Relaxed crystal structures

RaCd2As2 (Pnma), relaxed in r2SCAN+rVV10:
{"group": "Pnma", "cell": {"a": 10.628, "b": 4.492, "c": 11.586}, "sites": [["Ra", "4c", 0.2486, 0.25, 0.3216], ["Cd", "4c", 0.0545, 0.25, 0.6131], ["Cd", "4c", 0.0935, 0.25, 0.0495], ["As", "4c", 0.4789, 0.25, 0.6663], ["As", "4c", 0.3436, 0.25, 0.0317]]}

ThCdAs2 (P3m1), relaxed in r2SCAN+rVV10:
{"group": "P3m1", "cell": {"a": 4.345, "c": 6.883}, "sites": [["Th", "1a", 0, 0, 0], ["Cd", "1b", "1/3", "2/3", 0.5847], ["As", "1b", "1/3", "2/3", 0.2105], ["As", "1c", "2/3", "1/3", 0.7492]]}
